Relaxed structures: Fm-3m Ar(110) on R-3c Al2O3(01-12)

4 cells of Ar(110) on 3 of Al2O3(01-12), with [001] along [01-1-1]; the film is strained by −1.2% and −2.7% in the plane and +2.4% along its normal. The learned potential PET-MAD placed the film on the substrate, for up to three pairs of terminations. DFT then relaxed up to 6 Å on each side of the interface, with the rest of the substrate held and the rest of the film rigid, and the same atoms of each slab alone.

The interface (Al60Ar40O90), relaxed in r2SCAN+rVV10:
190
Lattice="0 5.1145 0 -14.2472 0 0 0 0 50.4" pbc="T T F"
O -11.106 1.017 6.84
O -6.357 1.017 6.84
O -1.608 1.017 6.84
O -10.264 3.575 6.841
O -5.515 3.575 6.841
O -0.766 3.575 6.841
Al -9.633 0.123 7.248
Al -4.884 0.123 7.248
Al -0.135 0.123 7.248
Al -11.737 2.68 7.249
Al -6.988 2.68 7.249
Al -2.239 2.68 7.249
O -13.317 1.597 7.754
O -8.568 1.597 7.754
O -3.819 1.597 7.754
O -12.803 4.154 7.755
O -8.053 4.154 7.755
O -3.304 4.154 7.755
Al -11.89 0.474 8.529
Al -7.141 0.474 8.529
Al -2.392 0.474 8.529
Al -14.229 3.032 8.53
Al -9.48 3.032 8.53
Al -4.731 3.032 8.53
O -11.137 2.291 8.979
O -6.388 2.291 8.979
O -1.639 2.291 8.979
O -10.233 4.849 8.98
O -5.484 4.849 8.98
O -0.735 4.849 8.98
O -12.609 0.562 10.255
O -7.86 0.562 10.255
O -3.111 0.562 10.255
O -13.511 3.118 10.256
O -8.762 3.118 10.256
O -4.013 3.118 10.256
Al -11.872 2.348 10.641
Al -7.122 2.348 10.641
Al -2.373 2.348 10.641
Al -9.499 4.905 10.643
Al -4.75 4.905 10.643
Al -0.001 4.905 10.643
O -10.418 1.233 11.349
O -5.669 1.233 11.349
O -0.92 1.233 11.349
O -10.953 3.791 11.349
O -6.203 3.791 11.349
O -1.454 3.791 11.349
Al -11.873 0.119 12.057
Al -7.124 0.119 12.057
Al -2.374 0.119 12.057
Al -9.498 2.676 12.057
Al -4.749 2.676 12.057
Al 0 2.676 12.057
O -12.6 1.909 12.413
O -7.851 1.909 12.413
O -3.102 1.909 12.413
O -13.52 4.466 12.413
O -8.771 4.466 12.413
O -4.022 4.466 12.413
O -11.145 0.206 13.758
O -6.396 0.206 13.758
O -1.647 0.206 13.758
O -10.225 2.763 13.758
O -5.476 2.763 13.758
O -0.727 2.763 13.758
Al -11.873 1.996 14.113
Al -7.124 1.996 14.113
Al -2.374 1.996 14.113
Al -9.498 4.553 14.113
Al -4.749 4.553 14.113
Al 0 4.553 14.113
O -13.327 0.881 14.821
O -8.578 0.881 14.821
O -3.829 0.881 14.821
O -12.793 3.438 14.821
O -8.044 3.438 14.821
O -3.295 3.438 14.821
Al -9.498 2.323 15.529
Al -4.749 2.323 15.529
Al 0 2.323 15.529
Al -11.873 4.881 15.529
Al -7.124 4.881 15.529
Al -2.374 4.881 15.529
O -11.145 1.556 15.884
O -6.396 1.556 15.884
O -1.647 1.556 15.884
O -10.225 4.114 15.884
O -5.476 4.114 15.884
O -0.727 4.114 15.884
O -13.52 2.411 17.23
O -8.771 2.411 17.23
O -4.022 2.411 17.23
O -12.6 4.968 17.23
O -7.851 4.968 17.23
O -3.102 4.968 17.23
Al -11.873 1.643 17.585
Al -7.124 1.643 17.585
Al -2.374 1.643 17.585
Al -9.498 4.201 17.585
Al -4.749 4.201 17.585
Al 0 4.201 17.585
O -10.419 0.527 18.28
O -5.67 0.527 18.279
O -0.921 0.527 18.279
O -10.952 3.085 18.279
O -6.203 3.085 18.279
O -1.454 3.085 18.279
Al -9.498 1.968 18.992
Al -4.75 1.968 18.991
Al -0.001 1.968 18.991
Al -11.873 4.525 18.994
Al -7.124 4.525 18.994
Al -2.374 4.525 18.994
O -12.607 1.199 19.384
O -7.858 1.2 19.384
O -3.109 1.199 19.384
O -13.515 3.757 19.384
O -8.766 3.757 19.384
O -4.017 3.757 19.384
O -10.233 2.023 20.657
O -5.484 2.023 20.656
O -0.735 2.023 20.656
O -11.142 4.579 20.662
O -6.393 4.579 20.662
O -1.644 4.579 20.662
Al -11.889 1.282 21.107
Al -7.14 1.282 21.108
Al -2.391 1.282 21.107
Al -14.234 3.842 21.108
Al -9.484 3.842 21.108
Al -4.736 3.842 21.108
O -13.319 0.166 21.875
O -8.569 0.166 21.875
O -3.821 0.166 21.875
O -12.803 2.721 21.874
O -8.054 2.721 21.875
O -3.305 2.722 21.875
Al -9.63 1.641 22.384
Al -4.881 1.641 22.384
Al -0.132 1.641 22.384
Al -11.745 4.197 22.402
Al -6.995 4.197 22.402
Al -2.247 4.197 22.402
O -11.106 0.751 22.796
O -6.356 0.751 22.796
O -1.608 0.751 22.796
O -10.263 3.305 22.796
O -5.514 3.305 22.796
O -0.766 3.305 22.796
Ar -12.757 4.104 25.122
Ar -8.005 4.122 25.139
Ar -3.274 4.124 25.131
Ar -10.353 1.626 26.019
Ar -5.639 1.618 26.011
Ar -0.908 1.638 26.016
Ar -12.784 0.526 28.37
Ar -8.021 0.532 28.52
Ar -3.279 0.532 28.468
Ar -5.639 3.122 29.383
Ar -10.485 3.113 29.541
Ar -0.849 3.109 29.606
Ar -12.906 0.568 31.844
Ar -9.344 0.568 31.844
Ar -5.782 0.568 31.844
Ar -2.22 0.568 31.844
Ar -11.125 3.125 33.717
Ar -7.563 3.125 33.717
Ar -4.001 3.125 33.717
Ar -0.44 3.125 33.717
Ar -12.906 0.568 35.59
Ar -9.344 0.568 35.59
Ar -5.782 0.568 35.59
Ar -2.22 0.568 35.59
Ar -11.125 3.125 37.464
Ar -7.563 3.125 37.464
Ar -4.001 3.125 37.464
Ar -0.44 3.125 37.464
Ar -12.918 0.57 39.491
Ar -9.356 0.57 39.491
Ar -5.794 0.57 39.491
Ar -2.233 0.57 39.491
Ar -11.133 3.115 41.438
Ar -7.571 3.115 41.438
Ar -4.01 3.115 41.438
Ar -0.448 3.115 41.438
Ar -12.924 0.567 43.431
Ar -9.363 0.567 43.431
Ar -5.801 0.567 43.431
Ar -2.239 0.567 43.431

The strained slab of Fm-3m Ar(110) alone (Ar40), relaxed in r2SCAN+rVV10:
40
Lattice="0 5.1145 0 -14.2472 0 0 0 0 32" pbc="T T F"
Ar -12.809 4.414 6.714
Ar -8.077 4.406 6.714
Ar -3.297 4.416 6.707
Ar -5.683 1.883 7.728
Ar -10.438 1.878 7.771
Ar -0.93 1.888 7.761
Ar -12.821 0.546 10.169
Ar -8.052 0.552 10.173
Ar -3.322 0.553 10.159
Ar -5.674 3.159 11.188
Ar -10.428 3.158 11.262
Ar -0.963 3.161 11.278
Ar -12.885 0.604 13.706
Ar -9.323 0.604 13.706
Ar -5.762 0.604 13.706
Ar -2.2 0.604 13.706
Ar -11.104 3.161 15.58
Ar -7.543 3.161 15.58
Ar -3.981 3.161 15.58
Ar -0.419 3.161 15.58
Ar -12.885 0.604 17.453
Ar -9.323 0.604 17.453
Ar -5.762 0.604 17.453
Ar -2.2 0.604 17.453
Ar -11.104 3.161 19.326
Ar -7.543 3.161 19.326
Ar -3.981 3.161 19.326
Ar -0.419 3.161 19.326
Ar -12.898 0.607 21.354
Ar -9.336 0.607 21.354
Ar -5.774 0.607 21.354
Ar -2.212 0.607 21.354
Ar -11.113 3.151 23.3
Ar -7.551 3.151 23.3
Ar -3.989 3.151 23.3
Ar -0.427 3.151 23.3
Ar -12.904 0.603 25.294
Ar -9.342 0.603 25.294
Ar -5.78 0.603 25.294
Ar -2.218 0.603 25.294
